Relaxed structures: P63/mmc PdTe(10-11) on Fm-3m Cu(111)

3 cells of PdTe(10-11) on 15 of Cu(111), with [01-1-1] along [3-41]; the film is strained by +0.9% and −2.9% in the plane and +1.8% along its normal. The learned potential PET-MAD placed the film on the substrate, for up to three pairs of terminations. DFT then relaxed up to 6 Å on each side of the interface, with the rest of the substrate held and the rest of the film rigid, and the same atoms of each slab alone.

The interface (90 Cu, 24 Pd and 24 Te atoms), relaxed in r2SCAN+rVV10:
138
Lattice="-2.5239 8.7432 0 -8.8338 -2.1858 0 0 0 38.4" pbc="T T F"
Cu -7.571 -1.462 7.697
Cu -8.833 0.724 7.697
Cu -6.309 0.724 7.697
Cu -3.785 0.724 7.697
Cu -1.261 0.724 7.697
Cu -10.095 2.909 7.697
Cu -7.571 2.909 7.697
Cu -5.047 2.909 7.697
Cu -2.523 2.909 7.697
Cu -8.833 5.095 7.697
Cu -6.309 5.095 7.697
Cu -3.785 5.095 7.697
Cu -7.571 7.281 7.697
Cu -5.047 7.281 7.697
Cu -2.523 7.281 7.697
Cu -8.834 -0.734 9.724
Cu -6.31 -0.734 9.724
Cu -3.786 -0.734 9.724
Cu -7.572 1.452 9.724
Cu -5.048 1.452 9.724
Cu -2.524 1.452 9.724
Cu -8.834 3.638 9.724
Cu -6.31 3.638 9.724
Cu -3.786 3.638 9.724
Cu -1.262 3.638 9.724
Cu -10.096 5.823 9.724
Cu -7.572 5.824 9.724
Cu -5.048 5.824 9.724
Cu -2.524 5.824 9.724
Cu -3.786 8.009 9.724
Cu -8.829 -2.184 11.757
Cu -7.567 0.002 11.757
Cu -5.043 0.002 11.757
Cu -2.519 0.002 11.757
Cu -8.829 2.188 11.757
Cu -6.305 2.188 11.757
Cu -3.781 2.188 11.757
Cu -1.257 2.188 11.757
Cu -10.091 4.374 11.757
Cu -7.567 4.374 11.757
Cu -5.043 4.374 11.757
Cu -2.519 4.374 11.757
Cu -8.829 6.559 11.757
Cu -6.305 6.559 11.757
Cu -3.781 6.559 11.757
Cu -7.562 -1.459 13.811
Cu -8.823 0.729 13.814
Cu -6.298 0.73 13.811
Cu -3.782 0.732 13.804
Cu -1.258 0.732 13.802
Cu -10.09 2.917 13.802
Cu -7.566 2.918 13.804
Cu -5.039 2.914 13.812
Cu -2.519 2.918 13.803
Cu -8.83 5.103 13.804
Cu -6.298 5.101 13.811
Cu -3.772 5.098 13.815
Cu -7.563 7.286 13.797
Cu -5.037 7.284 13.812
Cu -2.514 7.288 13.812
Cu -3.785 -0.724 15.842
Cu -2.525 1.47 15.847
Cu -8.839 3.646 15.848
Cu -1.269 3.655 15.845
Cu -7.568 5.837 15.843
Cu -8.832 -0.734 15.852
Cu -6.303 -0.727 15.859
Cu -7.56 1.47 15.857
Cu -5.033 1.457 15.873
Cu -6.293 3.631 15.854
Cu -3.786 3.638 15.877
Cu -10.08 5.826 15.872
Cu -5.037 5.826 15.867
Cu -2.514 5.842 15.874
Cu -3.764 8.02 15.851
Cu -2.509 0.043 17.837
Cu -7.588 4.353 17.827
Cu -7.563 0.002 17.867
Cu -5.049 -0.019 17.912
Cu -8.839 2.202 17.876
Cu -6.283 2.17 17.936
Cu -3.776 2.188 17.943
Cu -1.277 2.188 17.87
Cu -10.086 4.37 17.947
Cu -5.048 4.371 17.931
Cu -2.55 4.397 17.902
Cu -11.322 6.552 17.923
Cu -8.806 6.576 17.919
Cu -6.306 6.566 17.873
Cu -3.782 6.571 17.913
Te -8.764 0.618 20.099
Te -4.593 7.816 20.149
Te -6.617 4.298 20.164
Te -5.095 1.005 20.317
Pd -2.524 1.839 20.28
Pd -9.255 3.333 20.293
Te -9.804 5.986 20.287
Pd -7.242 7.009 20.289
Te -2.959 4.521 20.466
Pd -0.377 0.589 21.812
Pd -7.084 2.093 21.82
Pd -4.995 5.71 21.858
Te -2.454 1.799 23.198
Te -9.176 3.293 23.197
Te -7.12 6.939 23.181
Pd -2.958 4.537 23.436
Pd -5.086 0.91 23.456
Pd -9.718 6.014 23.463
Te -7.639 -0.044 23.671
Te -5.523 3.59 23.721
Te -3.421 7.236 23.711
Pd -3.011 -0.288 25.005
Pd -9.741 1.17 25.005
Pd -7.638 4.813 25.005
Te -5.102 0.919 26.286
Te -2.998 4.562 26.286
Te -9.729 6.02 26.286
Pd -7.675 -0.023 26.543
Pd -5.572 3.62 26.543
Pd -3.468 7.263 26.543
Te -1.474 1.255 26.717
Te -8.204 2.712 26.717
Te -6.101 6.355 26.717
Pd -5.629 -1.204 28.128
Pd -3.526 2.439 28.128
Pd -10.256 3.897 28.128
Te -7.731 0.012 29.426
Te -5.628 3.655 29.426
Te -3.525 7.298 29.426
Pd -1.461 1.254 29.556
Pd -8.191 2.711 29.556
Pd -6.088 6.354 29.556
Te -3.932 0.253 29.986
Te -1.828 3.896 29.986
Te -8.559 5.354 29.986
Pd -6.06 1.472 30.774
Pd -3.957 5.115 30.774
Pd -10.687 6.572 30.774

The strained slab of P63/mmc PdTe(10-11) alone (24 Pd and 24 Te atoms), relaxed in r2SCAN+rVV10:
48
Lattice="-2.5239 8.7432 0 -8.8338 -2.1858 0 0 0 24" pbc="T T F"
Te -8.874 0.666 6.664
Te -6.772 4.31 6.665
Te -4.668 7.952 6.665
Te -5.053 0.888 7.113
Pd -2.59 1.894 7.139
Pd -9.32 3.351 7.139
Te -2.95 4.531 7.114
Te -9.681 5.988 7.113
Pd -7.218 6.994 7.139
Pd -0.393 0.63 8.415
Pd -7.124 2.086 8.415
Pd -5.021 5.73 8.415
Pd -5.031 0.881 9.926
Te -2.408 1.796 9.861
Te -9.138 3.253 9.861
Pd -2.928 4.524 9.926
Pd -9.658 5.981 9.926
Te -7.035 6.896 9.86
Te -7.63 -0.046 10.236
Te -5.527 3.597 10.236
Te -3.424 7.24 10.236
Pd -3.002 -0.289 11.561
Pd -9.732 1.168 11.561
Pd -7.629 4.811 11.561
Te -5.093 0.918 12.842
Te -2.99 4.561 12.842
Te -9.72 6.018 12.842
Pd -7.666 -0.024 13.099
Pd -5.563 3.619 13.099
Pd -3.459 7.262 13.099
Te -1.465 1.254 13.274
Te -8.195 2.711 13.274
Te -6.092 6.354 13.274
Pd -5.62 -1.205 14.684
Pd -3.517 2.438 14.684
Pd -10.247 3.895 14.684
Te -7.723 0.011 15.982
Te -5.619 3.654 15.982
Te -3.516 7.297 15.982
Pd -1.452 1.253 16.112
Pd -8.182 2.71 16.112
Pd -6.079 6.353 16.112
Te -3.923 0.252 16.542
Te -1.82 3.895 16.542
Te -8.55 5.353 16.542
Pd -6.051 1.471 17.33
Pd -3.948 5.114 17.33
Pd -10.678 6.571 17.33

The interface (90 Cu, 24 Pd and 24 Te atoms), relaxed in r2SCAN+rVV10:
138
Lattice="-2.5239 8.7432 0 -8.8338 -2.1858 0 0 0 35.84" pbc="T T F"
Cu -7.571 -1.462 6.579
Cu -8.833 0.724 6.579
Cu -6.309 0.724 6.579
Cu -3.785 0.724 6.579
Cu -1.261 0.724 6.579
Cu -10.095 2.909 6.579
Cu -7.571 2.909 6.579
Cu -5.047 2.909 6.579
Cu -2.523 2.909 6.579
Cu -8.833 5.095 6.579
Cu -6.309 5.095 6.579
Cu -3.785 5.095 6.579
Cu -7.571 7.281 6.579
Cu -5.047 7.281 6.579
Cu -2.523 7.281 6.579
Cu -8.834 -0.734 8.607
Cu -6.31 -0.734 8.607
Cu -3.786 -0.734 8.607
Cu -7.572 1.452 8.607
Cu -5.048 1.452 8.607
Cu -2.524 1.452 8.607
Cu -8.834 3.638 8.607
Cu -6.31 3.638 8.607
Cu -3.786 3.638 8.607
Cu -1.262 3.638 8.607
Cu -10.096 5.823 8.607
Cu -7.572 5.824 8.607
Cu -5.048 5.824 8.607
Cu -2.524 5.824 8.607
Cu -3.786 8.009 8.607
Cu -8.829 -2.184 10.639
Cu -7.567 0.002 10.639
Cu -5.043 0.002 10.639
Cu -2.519 0.002 10.639
Cu -8.829 2.188 10.639
Cu -6.305 2.188 10.639
Cu -3.781 2.188 10.639
Cu -1.257 2.188 10.639
Cu -10.091 4.374 10.639
Cu -7.567 4.374 10.639
Cu -5.043 4.374 10.639
Cu -2.519 4.374 10.639
Cu -8.829 6.559 10.639
Cu -6.305 6.559 10.639
Cu -3.781 6.559 10.639
Cu -7.568 -1.458 12.705
Cu -8.823 0.724 12.695
Cu -6.301 0.728 12.676
Cu -3.774 0.733 12.685
Cu -1.247 0.73 12.698
Cu -10.072 2.909 12.69
Cu -7.554 2.916 12.705
Cu -5.042 2.919 12.717
Cu -2.516 2.919 12.691
Cu -8.828 5.097 12.689
Cu -6.301 5.089 12.699
Cu -3.775 5.097 12.68
Cu -7.564 7.277 12.682
Cu -5.039 7.285 12.681
Cu -2.517 7.285 12.679
Cu -6.289 -0.719 14.727
Cu -3.78 -0.731 14.709
Cu -5.047 1.44 14.74
Cu -7.543 1.451 14.727
Cu -2.51 1.469 14.735
Cu -1.248 3.637 14.745
Cu -10.119 5.823 14.749
Cu -7.573 5.809 14.736
Cu -5.029 5.812 14.711
Cu -2.496 5.815 14.707
Cu -3.759 8.015 14.729
Cu -8.827 -0.733 14.776
Cu -8.806 3.65 14.757
Cu -6.297 3.65 14.815
Cu -3.784 3.672 14.767
Cu -2.507 -0.041 16.71
Cu -8.757 2.153 16.729
Cu -3.794 2.207 16.708
Cu -8.858 6.544 16.701
Cu -6.258 6.537 16.693
Cu -3.777 6.542 16.691
Cu -7.557 0.02 16.771
Cu -4.986 -0.05 16.846
Cu -6.304 2.163 16.815
Cu -1.268 2.211 16.83
Cu -10.076 4.365 16.772
Cu -2.484 4.358 16.812
Cu -0.04 0.013 16.924
Cu -7.597 4.384 16.918
Cu -5.061 4.395 16.923
Pd -2.734 1.293 18.82
Pd -9.727 2.84 18.9
Pd -7.479 6.358 18.854
Te -7.259 -1.273 19.026
Te -5.033 2.444 19.096
Te -3.111 6.178 19.094
Pd -7.459 1.364 19.24
Pd -5.329 4.984 19.752
Pd -0.706 -0.085 19.9
Te -1.049 2.747 20.204
Te -7.826 4.109 20.183
Te -5.833 7.872 20.215
Pd -5.294 0.605 21.212
Pd -2.981 4.35 21.227
Pd -9.747 5.68 21.265
Te -0.524 0.193 22.695
Te -7.264 1.674 22.7
Te -5.141 5.312 22.655
Pd -3.201 -0.679 22.923
Pd -1.082 2.966 22.915
Pd -7.808 4.41 22.917
Te -3.65 2.051 23.09
Te -8.285 7.156 23.105
Te -10.357 3.501 23.167
Pd -7.84 -0.392 24.44
Pd -5.737 3.251 24.44
Pd -3.633 6.894 24.44
Te -3.172 -0.658 25.783
Te -1.069 2.985 25.783
Te -7.799 4.442 25.783
Pd -3.692 2.071 26.039
Pd -10.422 3.528 26.039
Pd -8.319 7.171 26.039
Te -6.295 1.146 26.126
Te -4.191 4.789 26.126
Te -10.922 6.246 26.126
Pd -1.599 0.862 27.565
Pd -8.33 2.32 27.565
Pd -6.226 5.963 27.565
Pd -6.156 1.066 28.849
Te -3.688 2.069 28.847
Te -10.419 3.526 28.847
Pd -4.053 4.709 28.849
Pd -10.784 6.166 28.849
Te -8.316 7.169 28.847
Te -8.695 0.104 29.319
Te -6.592 3.747 29.319
Te -4.489 7.39 29.319

The strained slab of P63/mmc PdTe(10-11) alone (24 Pd and 24 Te atoms), relaxed in r2SCAN+rVV10:
48
Lattice="-2.5239 8.7432 0 -8.8338 -2.1858 0 0 0 24" pbc="T T F"
Te -3.03 6.623 6.761
Te -7.18 -0.735 6.968
Te -5.29 2.834 7.09
Te -1.371 2.941 7.322
Pd -5.411 5.56 7.667
Te -3.12 -0.446 7.806
Pd -0.574 0.447 7.894
Pd -7.705 1.681 7.905
Te -7.85 4.441 8.071
Pd -10.2 3.181 8.296
Pd -7.84 7.088 8.432
Pd -3.561 3.68 8.912
Pd -5.062 1.057 9.105
Pd -3.578 6.866 9.362
Pd -9.862 5.661 9.662
Pd -0.995 3.092 10.046
Te -7.189 1.627 10.649
Te -5.116 5.176 10.641
Pd -3.257 -0.582 10.717
Te -0.636 0.431 10.711
Pd -7.722 4.337 10.825
Te -3.524 2.099 11.058
Te -10.279 3.429 11.143
Te -8.209 7.084 11.21
Pd -7.85 -0.397 12.415
Pd -5.746 3.246 12.415
Pd -3.643 6.889 12.415
Te -3.182 -0.663 13.758
Te -1.078 2.98 13.758
Te -7.809 4.437 13.758
Pd -3.701 2.067 14.014
Pd -10.432 3.524 14.014
Pd -8.328 7.167 14.014
Te -6.304 1.141 14.101
Te -4.201 4.784 14.101
Te -10.932 6.241 14.101
Pd -1.609 0.857 15.54
Pd -8.339 2.315 15.54
Pd -6.236 5.958 15.54
Pd -6.166 1.061 16.825
Te -3.698 2.064 16.822
Te -10.429 3.521 16.822
Pd -4.063 4.705 16.825
Pd -10.793 6.162 16.825
Te -8.325 7.164 16.822
Te -8.705 0.1 17.294
Te -6.601 3.743 17.294
Te -4.498 7.385 17.294
